Relaxed structures from a DFT study of a vacancy of Hf next to interstitial H in HfSiO4 (I41/amd)

They can include metastable forms and reference structures, such as a clean host or a free molecule. Learned potentials proposed many of the starting structures, and made any amorphous part.

A periodic cell (HHf29O120Si30, charge -1), relaxed in HSE06:
180
Lattice="9.8859 3.2953 8.9375 3.2953 -9.8859 -8.9375 -3.2953 9.8859 -8.9375" pbc="T T T"
O 0.012 1.208 -15.965
Si 0.009 -0.001 -14.89
O 1.208 -3.287 -14.48
O 1.221 0.026 -13.815
Hf 3.3 0.001 -13.41
Si 0.004 3.307 -13.376
O 3.313 -2.08 -12.997
O 3.309 2.067 -12.988
O 0.004 2.095 -12.309
O -0.002 4.521 -12.313
Si 3.307 -3.303 -11.929
Hf 0 0.02 -11.912
Si 3.3 3.284 -11.917
O 2.089 0.003 -11.5
O 4.516 -0.002 -11.504
O -2.089 6.593 -11.503
O 4.525 -3.318 -10.859
O 2.084 3.298 -10.851
O 2.121 -3.261 -10.827
O 4.503 3.262 -10.83
Si 3.303 0.006 -10.428
Hf 0.002 3.306 -10.427
Hf 6.577 3.255 -10.391
Si 3.085 -6.499 -10.288
O 6.593 -1.233 -10.011
O 0.003 1.208 -10.006
O 6.595 1.172 -10.025
O -0.025 5.379 -9.996
O 3.189 -7.78 -9.314
O 3.32 -1.201 -9.348
O 3.287 1.212 -9.347
O 3.305 5.376 -9.324
O 3.36 -5.339 -9.219
Hf 3.312 -3.263 -8.905
Si 0.005 -0.018 -8.947
Si 6.592 -0.022 -8.93
Hf 3.307 3.297 -8.939
Hf 9.869 3.297 -8.929
Si -0.006 6.597 -8.933
O 1.231 3.298 -8.563
O 1.246 -3.288 -8.513
O 5.388 -3.278 -8.528
O 5.356 3.153 -8.48
O 7.815 3.185 -8.481
O 1.218 -0.037 -7.873
O 5.378 0.001 -7.858
O 7.805 -0.011 -7.859
O 1.217 6.613 -7.869
O 5.366 -6.637 -7.844
O -1.211 6.591 -7.849
Si 0.029 3.29 -7.488
Hf 3.305 6.597 -7.477
Hf 3.307 -6.582 -7.375
Si 6.592 -3.305 -7.431
Hf 3.3 0.009 -7.444
Si 6.584 3.247 -7.433
O 3.312 -4.496 -6.971
O 3.322 -2.068 -7.018
O 3.255 2.082 -7.014
O 9.907 2.08 -7.022
O 3.31 4.508 -7.023
O 6.531 -4.546 -6.405
O 6.584 -2.076 -6.385
O 0.083 2.064 -6.432
O 0.076 4.516 -6.429
O 6.55 4.494 -6.391
O -0.003 8.679 -6.378
O 6.598 2.065 -6.326
Hf 6.584 -6.581 -5.959
Hf -0.008 6.6 -5.964
Si 3.331 -3.27 -5.921
Hf 6.597 -0.027 -5.941
Si 3.294 3.298 -5.947
Hf 6.598 6.591 -5.948
O 2.085 6.591 -5.554
O 4.513 6.586 -5.568
O 4.508 -6.604 -5.516
O 2.07 -0.007 -5.542
O 4.498 0.021 -5.537
O 8.676 0.011 -5.542
O 8.673 6.596 -5.498
O 8.603 -3.404 -5.045
O 2.09 -3.256 -4.873
O 4.502 3.286 -4.866
O 8.673 3.326 -4.888
O 2.093 9.891 -4.892
O 4.529 -3.267 -4.84
O 2.093 3.308 -4.845
Hf -0.03 3.304 -4.601
Si 3.283 0.011 -4.468
Hf 6.593 3.286 -4.473
Si 3.3 6.584 -4.485
Hf 6.703 -3.298 -4.405
Si 9.884 0.012 -4.445
O 6.593 -5.407 -4.068
O 6.576 -1.197 -4.056
O -0.057 1.222 -4.083
O -0.033 5.385 -4.089
O 6.579 5.376 -4.057
O 6.587 1.222 -4.03
O 6.584 7.801 -4.046
H 9.45 -4.54 -3.499
O 9.826 -5.432 -3.395
O 3.281 -1.187 -3.378
O 3.262 1.232 -3.398
O 9.896 1.297 -3.429
O 3.294 5.368 -3.407
O 3.308 7.794 -3.403
O 9.869 -1.092 -3.306
Hf 3.31 -3.28 -2.973
Si 6.586 0 -2.969
Hf 3.283 3.298 -2.979
Si 6.586 6.585 -2.972
Hf 3.304 9.871 -2.984
O 7.742 -3.328 -2.591
O 0.772 3.308 -2.613
O 5.339 3.294 -2.559
O 7.781 3.306 -2.575
O 5.378 9.884 -2.564
O 5.308 -3.304 -2.493
O 11.422 -2.903 -1.966
O 1.189 0.032 -1.908
O 5.362 0.004 -1.902
O 7.788 0.017 -1.884
O 5.37 6.577 -1.902
O 7.8 6.585 -1.902
Hf 9.914 0.002 -1.584
Si 6.591 -3.31 -1.502
Hf 3.278 -0.005 -1.49
Si 6.572 3.292 -1.499
Hf 3.294 6.588 -1.483
Si 6.591 9.888 -1.484
O 10.492 -2.258 -1.066
O 3.258 -2.069 -1.062
O 3.22 2.094 -1.107
O 9.88 2.074 -1.096
O 3.208 4.489 -1.099
O 9.839 -4.749 -0.84
O 6.577 -2.089 -0.412
O 6.587 2.08 -0.425
O 6.579 4.506 -0.429
O 6.587 8.671 -0.413
O 6.594 11.102 -0.411
Si 9.972 -3.465 0.028
Hf 6.602 -0.017 -0.009
Si 3.256 3.287 -0.005
Hf 6.592 6.591 0.025
O 8.718 -0.126 0.367
O 2.076 0.014 0.411
O 4.503 0.016 0.407
O 4.506 6.559 0.416
O 8.689 6.587 0.4
O 8.717 -3.168 1.009
O 4.497 3.293 1.033
O 8.676 3.282 1.063
O 11.125 -3.388 1.171
Si 3.292 0.008 1.485
Si 9.906 -0.029 1.474
Hf 6.587 3.311 1.459
Hf 6.589 9.87 1.511
O 6.592 -1.214 1.899
O 6.626 1.206 1.886
O 6.641 5.371 1.873
O 6.608 7.793 1.902
O 9.857 1.198 2.543
O 9.928 -1.217 2.582
O 3.301 1.214 2.565
Si 6.604 0 2.971
Hf 9.88 3.28 2.964
Si 6.619 6.574 3.01
O 5.372 3.268 3.355
O 7.797 3.289 3.377
O 7.927 6.565 3.933
O 7.813 -0.013 4.051
Si 6.575 3.249 4.428
Hf 9.9 0.001 4.472
O 9.879 2.092 4.878
O 6.606 2.07 5.525
Si 9.863 3.318 5.948
O 8.654 3.305 7.03

A periodic cell (HHf29O120Si30, charge -3), relaxed in HSE06:
180
Lattice="9.8859 3.2953 8.9375 3.2953 -9.8859 -8.9375 -3.2953 9.8859 -8.9375" pbc="T T T"
O 0 1.233 -15.997
Si -0.007 0.037 -14.911
O 1.195 -3.284 -14.486
O 1.206 0.018 -13.832
Hf 3.294 -0.014 -13.403
Si -0.01 3.289 -13.411
O 3.272 -2.081 -13.03
O 3.305 2.086 -12.985
O 0.005 2.083 -12.316
O -0.015 4.5 -12.324
Si 3.28 -3.292 -11.902
Hf 0.009 0.004 -11.926
Si 3.294 3.302 -11.915
O 2.081 0.01 -11.528
O 4.501 -0.002 -11.525
O -2.085 6.594 -11.477
O 1.947 -3.297 -11.044
O 2.073 3.331 -10.852
O 4.515 3.335 -10.852
Si 3.286 -6.593 -10.415
Si 3.29 0.013 -10.422
Hf -0.008 3.296 -10.435
Hf 6.587 3.293 -10.431
O 6.609 -1.19 -10.033
O -0.003 1.21 -10.012
O 6.578 1.223 -10.01
O -0.006 5.378 -10.007
O 3.3 -7.885 -9.43
O 3.3 1.309 -9.445
O 3.254 -5.463 -9.305
O 3.268 -1.114 -9.312
O 3.296 5.384 -9.341
Hf 3.297 -9.871 -8.93
Si 6.587 0.001 -8.942
Hf 3.291 3.285 -8.932
Si 0 6.593 -8.934
O 5.479 -3.296 -8.558
O 1.178 -3.33 -8.529
O 1.206 3.298 -8.527
O 5.38 3.304 -8.525
O 7.799 3.295 -8.524
H 2.123 -3.531 -8.437
O 5.395 0.017 -7.85
O 7.808 -0.004 -7.876
O -1.214 6.6 -7.861
O 1.216 6.592 -7.863
O 5.395 -6.602 -7.847
O 1.186 0.024 -7.845
Hf 3.292 -6.479 -7.504
Si 6.608 -3.297 -7.453
Hf 3.293 -0.115 -7.512
Si -0.006 3.296 -7.453
Si 6.589 3.292 -7.448
Hf 3.295 6.579 -7.436
O 3.292 2.065 -7.065
O 9.88 2.094 -7.024
O 3.296 4.498 -7.021
O 3.207 -4.596 -6.841
O 3.249 -1.966 -6.804
O 6.596 -4.507 -6.351
O -0.022 2.09 -6.372
O 6.606 2.082 -6.373
O -0.001 4.513 -6.387
O 6.569 4.501 -6.369
O 0.005 8.674 -6.386
O 6.594 -2.088 -6.348
Hf 6.572 -6.584 -5.953
Hf 0.017 0.014 -5.952
Hf 6.568 -0.01 -5.963
Si 3.295 3.255 -5.972
Si 3.285 -3.292 -5.948
Hf -0.002 6.594 -5.935
Hf 6.595 6.576 -5.949
O 8.659 0 -5.573
O 4.507 6.587 -5.565
O 4.519 -6.616 -5.514
O 2.05 0.068 -5.498
O 4.532 0.051 -5.506
O 8.634 6.529 -5.499
O 2.09 6.593 -5.544
O 8.676 -3.312 -4.892
O 2.081 3.272 -4.895
O 4.51 3.251 -4.895
O 8.667 3.333 -4.893
O 2.086 9.887 -4.895
O 2.077 -3.295 -4.819
O 4.505 -3.311 -4.845
Hf 6.577 -3.297 -4.477
Si 3.293 0.014 -4.474
Si 9.859 0.005 -4.485
Hf 0.001 3.317 -4.458
Hf 6.585 3.29 -4.469
Si 3.307 6.586 -4.461
O 6.593 -5.375 -4.054
O -0.021 5.383 -4.094
O 6.597 -1.214 -4.043
O -0.025 1.216 -4.043
O 6.616 1.215 -4.048
O 6.546 5.369 -4.042
O 6.564 7.798 -4.038
O 9.894 -5.38 -3.399
O 3.302 -1.204 -3.393
O 9.808 -1.222 -3.432
O 3.296 1.213 -3.371
O 9.808 1.233 -3.434
O 3.353 5.341 -3.441
O 3.357 7.832 -3.44
Hf 3.297 -3.295 -2.988
Hf 9.892 -3.292 -2.988
Si 6.602 0.001 -2.974
Hf 3.286 3.308 -2.981
Si 6.546 6.584 -2.961
Hf 3.286 9.864 -2.982
O 5.378 -3.296 -2.55
O 7.805 -3.305 -2.564
O 11.965 -3.297 -2.582
O 1.204 3.303 -2.578
O 5.381 3.272 -2.568
O 7.804 3.304 -2.566
O 5.38 9.903 -2.56
O 1.329 6.59 -2.144
O 1.215 -0.03 -1.914
O 5.383 0.003 -1.904
O 7.805 -0.001 -1.891
O 5.356 6.588 -1.87
O 7.792 6.581 -1.916
Si 6.596 -3.297 -1.485
Hf 3.295 0.003 -1.499
Hf 9.944 -0.001 -1.542
Si 6.592 3.291 -1.492
Si 6.583 9.892 -1.476
Hf 3.16 6.588 -1.422
O 9.89 -4.508 -1.08
O 3.302 -2.08 -1.072
O 9.878 -2.086 -1.088
O 3.29 2.071 -1.062
O 9.887 2.081 -1.084
O 3.319 4.483 -1.092
O 6.595 -2.079 -0.415
O 6.593 2.077 -0.418
O 6.596 4.498 -0.413
O 6.595 8.678 -0.407
O 6.585 11.101 -0.401
Si 9.882 -3.293 -0.006
Hf 6.607 -0.002 -0.005
Si 3.297 3.294 0.002
Si 9.883 3.288 -0.003
Hf 6.578 6.59 -0.008
O 2.093 -0.006 0.41
O 4.521 0.002 0.413
O 8.688 0.01 0.43
O 8.674 6.588 0.403
O 4.611 6.589 0.515
O 8.661 -3.289 1.061
O 11.069 -3.317 1.093
O 4.517 3.297 1.072
O 8.663 3.28 1.067
Si 3.305 0.004 1.485
Si 9.864 -0.009 1.526
Hf 6.591 3.299 1.492
Hf 6.586 9.891 1.493
O 6.603 -1.211 1.902
O 6.595 1.212 1.899
O 6.635 5.368 1.916
O 6.627 7.812 1.917
O 9.884 -1.22 2.587
O 3.307 1.213 2.564
O 9.905 1.212 2.576
Si 6.599 0.002 2.978
Si 6.598 6.59 2.976
O 5.379 3.295 3.391
O 7.805 3.283 3.394
O 7.815 0.023 4.045
O 7.803 6.597 4.06
Hf 9.903 -0.002 4.496
Si 6.591 3.29 4.467
O 9.881 2.082 4.884
O 6.581 2.079 5.542
Si 9.88 3.293 5.961
O 8.663 3.264 7.028

A periodic cell (HHf29O120Si30, charge -1), relaxed in DD-r2SCAN (26.9% exact exchange):
180
Lattice="9.8282 3.2761 8.9057 3.2761 -9.8282 -8.9057 -3.2761 9.8282 -8.9057" pbc="T T T"
O 0.012 1.201 -15.907
Si 0.008 -0.004 -14.839
O 1.205 -3.273 -14.428
O 1.215 0.022 -13.772
Hf 3.281 -0.002 -13.364
Si 0.006 3.284 -13.33
O 3.296 -2.069 -12.949
O 3.291 2.052 -12.94
O 0.005 2.077 -12.271
O 0 4.493 -12.276
Si 3.289 -3.285 -11.888
Hf -0.001 0.013 -11.872
Si 3.282 3.264 -11.877
O 2.076 -0.001 -11.458
O 4.492 -0.003 -11.462
O -2.071 6.554 -11.461
O 4.503 -3.298 -10.826
O 2.11 -3.245 -10.793
O 4.48 3.242 -10.798
O 2.071 3.278 -10.818
Si 3.284 0.004 -10.394
Hf 6.541 3.236 -10.359
Hf 0.003 3.282 -10.392
Si 3.088 -6.463 -10.258
O 6.557 -1.227 -9.975
O 0.004 1.197 -9.97
O 6.558 1.166 -9.989
O -0.021 5.344 -9.96
O 3.178 -7.738 -9.291
O 3.302 -1.197 -9.321
O 3.268 1.206 -9.321
O 3.292 5.343 -9.298
O 3.349 -5.309 -9.194
Hf 3.295 -3.244 -8.876
Si 6.556 -0.022 -8.902
Hf 3.29 3.276 -8.911
Hf 9.815 3.276 -8.9
Si -0.001 6.556 -8.904
O 1.242 -3.274 -8.481
O 5.357 -3.258 -8.496
O 5.326 3.135 -8.451
O 7.772 3.167 -8.45
O 1.226 3.277 -8.53
O 1.213 -0.04 -7.852
O 5.336 -6.602 -7.82
O 5.346 0.002 -7.837
O 7.763 -0.011 -7.838
O -1.202 6.551 -7.829
O 1.215 6.572 -7.848
Si 0.029 3.269 -7.462
Hf 3.29 6.558 -7.455
Hf 3.292 -6.545 -7.35
Si 6.555 -3.287 -7.407
Hf 3.282 0.008 -7.421
Si 6.547 3.228 -7.409
O 3.305 -2.056 -6.992
O 3.238 2.068 -6.989
O 9.85 2.064 -6.996
O 3.294 4.484 -6.998
O 3.296 -4.473 -6.945
O 6.491 -4.522 -6.388
O 6.545 -2.063 -6.368
O 0.083 2.049 -6.413
O 0.074 4.488 -6.411
O 6.511 4.47 -6.377
O 0 8.625 -6.361
O 6.559 2.052 -6.309
Hf 6.548 -6.545 -5.939
Si 3.315 -3.252 -5.902
Hf 6.56 -0.027 -5.922
Si 3.276 3.279 -5.93
Hf -0.006 6.559 -5.946
Hf 6.562 6.552 -5.931
O 4.485 -6.569 -5.494
O 2.057 -0.007 -5.521
O 4.475 0.021 -5.516
O 8.626 0.006 -5.521
O 4.49 6.547 -5.549
O 2.074 6.551 -5.532
O 8.623 6.554 -5.477
O 8.55 -3.383 -5.039
O 2.08 -3.238 -4.862
O 4.475 3.266 -4.854
O 8.62 3.304 -4.876
O 2.081 9.833 -4.881
O 4.508 -3.25 -4.828
O 2.078 3.288 -4.84
Hf -0.027 3.284 -4.584
Si 3.265 0.01 -4.454
Hf 6.551 3.266 -4.458
Si 3.283 6.546 -4.472
Hf 6.663 -3.279 -4.391
Si 9.829 0.001 -4.432
O 6.555 -5.375 -4.052
O -0.054 1.219 -4.061
O -0.03 5.348 -4.069
O 6.538 -1.192 -4.04
O 6.549 1.215 -4.015
O 6.541 5.342 -4.041
O 6.547 7.756 -4.03
H 9.404 -4.5 -3.465
O 9.772 -5.392 -3.382
O 3.265 -1.184 -3.373
O 3.241 1.225 -3.392
O 9.84 1.28 -3.423
O 3.276 5.335 -3.401
O 3.292 7.75 -3.398
O 9.815 -1.1 -3.302
Hf 3.295 -3.263 -2.965
Si 6.549 -0.001 -2.961
Hf 3.247 3.278 -2.968
Si 6.549 6.545 -2.964
Hf 3.287 9.815 -2.976
O 7.71 -3.31 -2.581
O 0.804 3.29 -2.6
O 7.735 3.284 -2.565
O 5.348 9.827 -2.554
O 5.286 -3.287 -2.485
O 5.301 3.274 -2.546
O 11.376 -2.886 -1.969
O 1.186 0.029 -1.907
O 5.331 0.004 -1.901
O 7.746 0.015 -1.884
O 5.339 6.537 -1.902
O 7.758 6.544 -1.903
Hf 9.858 -0.011 -1.581
Si 6.563 -3.292 -1.5
Hf 3.261 -0.006 -1.487
Si 6.53 3.271 -1.496
Hf 3.277 6.549 -1.48
Si 6.556 9.829 -1.481
O 10.447 -2.243 -1.073
O 3.245 -2.058 -1.058
O 3.2 2.078 -1.099
O 9.822 2.053 -1.091
O 3.188 4.464 -1.09
O 9.787 -4.717 -0.841
O 6.541 -2.076 -0.419
O 6.548 2.065 -0.429
O 6.541 4.48 -0.434
O 6.551 8.617 -0.419
O 6.559 11.037 -0.416
Si 9.919 -3.438 0.02
Hf 6.566 -0.016 -0.011
Si 3.239 3.266 -0.005
Si 9.834 3.252 -0.013
Hf 6.555 6.551 0.023
O 8.667 -0.132 0.366
O 2.064 0.011 0.412
O 4.481 0.015 0.408
O 4.483 6.52 0.417
O 8.638 6.545 0.4
O 8.668 -3.142 0.992
O 4.475 3.272 1.024
O 8.625 3.26 1.053
O 11.065 -3.365 1.157
Si 3.276 0.006 1.478
Si 9.85 -0.031 1.466
Hf 6.55 3.291 1.453
Hf 6.553 9.811 1.502
O 6.555 -1.209 1.894
O 6.591 1.201 1.882
O 6.606 5.337 1.867
O 6.573 7.748 1.895
O 9.801 1.192 2.526
O 9.872 -1.213 2.568
O 3.284 1.207 2.551
Si 6.567 0 2.958
Hf 9.824 3.26 2.951
Si 6.582 6.535 2.996
O 5.342 3.253 3.347
O 7.756 3.275 3.369
O 7.88 6.523 3.917
O 7.771 -0.012 4.03
Si 6.539 3.24 4.413
Hf 9.845 0 4.453
O 9.824 2.079 4.86
O 6.569 2.062 5.499
Si 9.808 3.297 5.925
O 8.605 3.281 6.999

A periodic cell (HHf29O120Si30, charge -3), relaxed in DD-r2SCAN (26.9% exact exchange):
180
Lattice="9.8282 3.2761 8.9057 3.2761 -9.8282 -8.9057 -3.2761 9.8282 -8.9057" pbc="T T T"
O 0 1.229 -15.938
Si -0.007 0.039 -14.858
O 1.189 -3.265 -14.43
O 1.201 0.019 -13.787
Hf 3.275 -0.015 -13.354
Si -0.01 3.268 -13.363
O 3.252 -2.068 -12.98
O 3.287 2.07 -12.934
O 0.004 2.069 -12.275
O -0.015 4.475 -12.285
Si 3.261 -3.273 -11.859
Hf 0.008 0.003 -11.883
Si 3.274 3.28 -11.872
O 2.067 0.006 -11.482
O 4.476 -0.008 -11.478
O -2.071 6.556 -11.431
O 1.936 -3.277 -11.006
O 2.059 3.307 -10.816
O 4.489 3.313 -10.816
Si 3.267 -6.546 -10.377
Si 3.27 0.002 -10.383
Hf -0.01 3.276 -10.398
Hf 6.549 3.274 -10.393
O 6.573 -1.185 -9.993
O -0.004 1.206 -9.972
O 6.539 1.218 -9.97
O -0.006 5.345 -9.967
O 3.281 -7.835 -9.401
O 3.281 1.292 -9.411
O 3.235 -5.423 -9.274
O 3.244 -1.119 -9.28
O 3.276 5.348 -9.311
Hf 3.278 -9.811 -8.898
Si 6.549 0.001 -8.91
Hf 3.271 3.262 -8.9
Si 0 6.554 -8.901
O 1.18 -3.301 -8.501
O 5.437 -3.278 -8.524
O 1.2 3.278 -8.492
O 5.347 3.283 -8.49
O 7.755 3.276 -8.489
H 2.132 -3.437 -8.432
O 7.764 -0.003 -7.851
O 5.363 -6.567 -7.823
O 1.179 0.027 -7.821
O 5.362 0.017 -7.826
O -1.209 6.561 -7.837
O 1.21 6.553 -7.838
Hf 3.273 -6.442 -7.48
Hf 3.273 -0.112 -7.486
Si 6.56 -3.279 -7.426
Si -0.008 3.277 -7.426
Si 6.55 3.273 -7.421
Hf 3.276 6.539 -7.409
O 3.272 2.048 -7.036
O 9.822 2.081 -6.994
O 3.276 4.47 -6.992
O 3.194 -4.576 -6.804
O 3.223 -1.959 -6.781
O -0.024 2.076 -6.353
O 6.568 2.068 -6.354
O -0.002 4.489 -6.369
O 0.005 8.621 -6.367
O 6.554 -4.483 -6.332
O 6.553 -2.075 -6.329
O 6.529 4.476 -6.35
Si 3.275 3.234 -5.951
Hf 6.533 -6.547 -5.932
Si 3.266 -3.274 -5.925
Hf 0.016 0.014 -5.931
Hf 6.53 -0.011 -5.942
Hf 6.556 6.538 -5.928
Hf -0.003 6.555 -5.913
O 4.495 -6.583 -5.489
O 4.505 0.048 -5.484
O 8.606 0 -5.549
O 2.037 0.068 -5.476
O 4.482 6.548 -5.542
O 8.582 6.488 -5.475
O 2.076 6.553 -5.519
O 8.623 -3.294 -4.878
O 4.485 3.23 -4.882
O 2.066 3.251 -4.881
O 8.614 3.315 -4.88
O 2.073 9.829 -4.881
O 2.064 -3.276 -4.803
O 4.481 -3.287 -4.829
Hf 6.539 -3.279 -4.46
Si 3.274 0.014 -4.458
Si 9.801 0.005 -4.468
Hf 6.546 3.271 -4.452
Hf 0 3.297 -4.442
Si 3.288 6.547 -4.444
O -0.023 5.35 -4.075
O 6.554 -5.343 -4.035
O 6.56 -1.209 -4.024
O -0.025 1.211 -4.024
O 6.577 1.209 -4.029
O 6.505 5.336 -4.022
O 6.523 7.755 -4.019
O 9.836 -5.347 -3.39
O 3.282 -1.199 -3.384
O 9.75 -1.217 -3.423
O 3.277 1.207 -3.363
O 9.749 1.227 -3.425
O 3.336 5.308 -3.432
O 3.339 7.786 -3.43
Hf 3.277 -3.276 -2.976
Hf 9.834 -3.272 -2.977
Si 6.563 0 -2.963
Hf 3.267 3.287 -2.97
Hf 3.267 9.806 -2.97
Si 6.505 6.546 -2.95
O 11.894 -3.275 -2.568
O 1.198 3.286 -2.565
O 5.348 3.251 -2.554
O 7.76 3.285 -2.553
O 5.345 -3.278 -2.536
O 7.761 -3.287 -2.55
O 5.347 9.847 -2.546
O 1.323 6.552 -2.14
O 1.21 -0.029 -1.91
O 5.351 0.001 -1.9
O 7.76 -0.001 -1.887
O 7.745 6.544 -1.913
O 5.321 6.55 -1.866
Si 6.557 -3.28 -1.479
Hf 3.276 0.002 -1.494
Hf 9.882 0 -1.533
Si 6.553 3.271 -1.487
Si 6.545 9.835 -1.47
Hf 3.144 6.549 -1.414
O 9.832 -4.484 -1.072
O 3.283 -2.067 -1.063
O 9.82 -2.072 -1.079
O 3.271 2.056 -1.054
O 9.826 2.069 -1.076
O 3.302 4.457 -1.083
O 6.556 -2.067 -0.417
O 6.555 2.063 -0.42
O 6.556 4.473 -0.415
O 6.555 8.626 -0.409
O 6.546 11.039 -0.403
Si 9.824 -3.274 -0.005
Hf 6.57 -0.003 -0.004
Si 3.278 3.274 0.002
Si 9.824 3.27 -0.002
Hf 6.537 6.552 -0.007
O 2.08 -0.007 0.413
O 4.498 0.001 0.416
O 8.642 0.007 0.433
O 8.62 6.55 0.406
O 4.577 6.549 0.515
O 8.609 -3.27 1.054
O 11.006 -3.3 1.086
O 4.493 3.276 1.065
O 8.61 3.261 1.06
Si 3.287 0.003 1.48
Si 9.817 -0.006 1.518
Hf 6.552 3.279 1.487
Hf 6.547 9.835 1.488
O 6.565 -1.207 1.899
O 6.557 1.206 1.896
O 6.593 5.335 1.912
O 6.586 7.768 1.913
O 9.834 -1.213 2.572
O 3.289 1.206 2.551
O 9.85 1.208 2.562
Si 6.561 0.001 2.968
Si 6.558 6.552 2.966
O 5.345 3.275 3.384
O 7.761 3.263 3.386
O 7.773 0.023 4.026
O 7.758 6.558 4.041
Hf 9.845 -0.002 4.48
Si 6.552 3.27 4.452
O 9.823 2.069 4.87
O 6.542 2.065 5.519
Si 9.822 3.274 5.94
O 8.611 3.246 7

A periodic cell (HHf29O120Si30, charge -1), relaxed in r2SCAN:
180
Lattice="9.8719 3.2906 8.956 3.2906 -9.8719 -8.956 -3.2906 9.8719 -8.956" pbc="T T T"
O 0.013 1.208 -15.999
Si 0.009 -0.004 -14.923
O 1.212 -3.289 -14.51
O 1.223 0.022 -13.848
Hf 3.296 -0.002 -13.44
Si 0.006 3.299 -13.406
O 3.31 -2.076 -13.025
O 3.306 2.059 -13.015
O 0.006 2.085 -12.338
O 0 4.515 -12.344
Si 3.304 -3.3 -11.955
Hf -0.001 0.014 -11.938
Si 3.296 3.278 -11.944
O 2.083 0 -11.525
O 4.515 -0.003 -11.529
O -2.078 6.582 -11.527
O 2.117 -3.257 -10.853
O 4.525 -3.313 -10.885
O 2.078 3.293 -10.878
O 4.501 3.257 -10.857
Si 3.299 0.005 -10.453
Hf 0.003 3.297 -10.451
Hf 6.57 3.252 -10.417
Si 3.102 -6.492 -10.318
O 6.586 -1.235 -10.032
O 0.004 1.205 -10.028
O 6.588 1.175 -10.047
O -0.022 5.365 -10.018
O 3.318 -1.204 -9.372
O 3.282 1.213 -9.371
O 3.194 -7.775 -9.342
O 3.308 5.364 -9.35
O 3.364 -5.331 -9.246
Si 6.585 -0.021 -8.952
Hf 3.305 3.291 -8.961
Hf 9.858 3.29 -8.95
Si -0.002 6.585 -8.955
Hf 3.309 -3.259 -8.927
O 1.234 3.291 -8.58
O 1.251 -3.285 -8.529
O 5.379 -3.273 -8.546
O 5.348 3.148 -8.5
O 7.809 3.183 -8.5
O 5.358 -6.631 -7.863
O 1.221 -0.041 -7.894
O 5.368 0.002 -7.879
O 7.799 -0.01 -7.88
O -1.209 6.58 -7.87
O 1.223 6.601 -7.891
Hf 3.296 0.008 -7.463
Si 6.576 3.242 -7.451
Si 0.03 3.283 -7.504
Hf 3.304 6.587 -7.497
Hf 3.305 -6.575 -7.393
Si 6.584 -3.302 -7.449
O 3.311 -4.496 -6.986
O 3.321 -2.063 -7.033
O 3.253 2.074 -7.03
O 9.894 2.07 -7.036
O 3.309 4.505 -7.04
O 6.522 -4.544 -6.423
O 6.575 -2.071 -6.402
O 0.083 2.056 -6.448
O 0.076 4.51 -6.445
O 6.54 4.492 -6.41
O 0 8.661 -6.395
O 6.59 2.059 -6.343
Hf 6.576 -6.574 -5.973
Hf 6.588 -0.028 -5.956
Si 3.292 3.293 -5.963
Hf -0.006 6.588 -5.979
Hf 6.591 6.58 -5.963
Si 3.33 -3.267 -5.935
O 2.064 -0.008 -5.554
O 8.662 0.005 -5.554
O 2.08 6.58 -5.566
O 4.512 6.576 -5.582
O 4.506 -6.599 -5.528
O 4.497 0.021 -5.548
O 8.659 6.583 -5.51
O 8.589 -3.396 -5.06
O 2.087 -3.253 -4.888
O 4.53 -3.265 -4.853
O 2.087 3.303 -4.865
O 4.499 3.28 -4.88
O 8.657 3.319 -4.902
O 2.088 9.877 -4.907
Hf -0.026 3.299 -4.61
Si 3.279 0.01 -4.48
Si 9.872 0.001 -4.456
Hf 6.581 3.28 -4.483
Si 3.297 6.575 -4.497
Hf 6.694 -3.294 -4.415
O 6.584 -5.397 -4.077
O 6.567 -1.2 -4.065
O -0.055 1.226 -4.087
O -0.031 5.37 -4.095
O 6.57 5.363 -4.066
O 6.577 7.792 -4.054
O 6.579 1.223 -4.039
H 9.433 -4.519 -3.487
O 9.817 -5.413 -3.4
O 3.279 -1.191 -3.39
O 3.255 1.232 -3.409
O 9.883 1.289 -3.441
O 3.29 5.357 -3.418
O 3.306 7.787 -3.415
O 9.855 -1.109 -3.318
Hf 3.31 -3.278 -2.982
Si 6.577 -0.002 -2.978
Hf 3.264 3.292 -2.984
Si 6.578 6.574 -2.981
Hf 3.302 9.86 -2.993
O 7.749 -3.325 -2.599
O 0.81 3.303 -2.618
O 5.323 3.288 -2.563
O 7.772 3.3 -2.581
O 5.37 9.87 -2.569
O 5.307 -3.302 -2.501
O 11.427 -2.904 -2.002
O 1.193 0.028 -1.916
O 5.352 0.004 -1.91
O 7.781 0.014 -1.893
O 5.36 6.566 -1.91
O 7.795 6.573 -1.911
Hf 9.901 -0.01 -1.592
Si 6.594 -3.307 -1.51
Hf 3.275 -0.006 -1.496
Si 6.56 3.286 -1.504
Hf 3.292 6.578 -1.489
Si 6.585 9.872 -1.489
O 10.484 -2.239 -1.069
O 3.258 -2.065 -1.065
O 3.214 2.085 -1.107
O 9.866 2.061 -1.1
O 3.203 4.486 -1.099
O 9.826 -4.736 -0.852
O 6.571 -2.083 -0.42
O 6.578 2.072 -0.43
O 6.571 4.502 -0.433
O 6.58 8.653 -0.418
O 6.588 11.088 -0.416
Si 9.961 -3.453 0.021
Hf 6.595 -0.017 -0.011
Si 3.254 3.28 -0.006
Si 9.878 3.266 -0.013
Hf 6.585 6.58 0.023
O 8.705 -0.134 0.366
O 2.071 0.011 0.412
O 4.503 0.014 0.408
O 4.506 6.549 0.418
O 8.675 6.574 0.401
O 8.703 -3.157 1.002
O 4.497 3.286 1.032
O 8.661 3.274 1.061
O 11.114 -3.383 1.166
Si 3.29 0.006 1.486
Si 9.894 -0.031 1.475
Hf 6.579 3.305 1.461
Hf 6.582 9.854 1.511
O 6.583 -1.217 1.902
O 6.621 1.208 1.89
O 6.636 5.359 1.879
O 6.603 7.784 1.905
O 9.843 1.199 2.543
O 9.917 -1.221 2.584
O 3.299 1.214 2.567
Si 6.597 -0.001 2.975
Hf 9.867 3.273 2.967
Si 6.612 6.565 3.015
O 5.363 3.269 3.363
O 7.792 3.29 3.386
O 7.917 6.556 3.946
O 7.808 -0.013 4.055
Si 6.567 3.254 4.438
Hf 9.889 0 4.479
O 9.867 2.085 4.886
O 6.599 2.069 5.532
Si 9.851 3.312 5.959
O 8.64 3.297 7.041
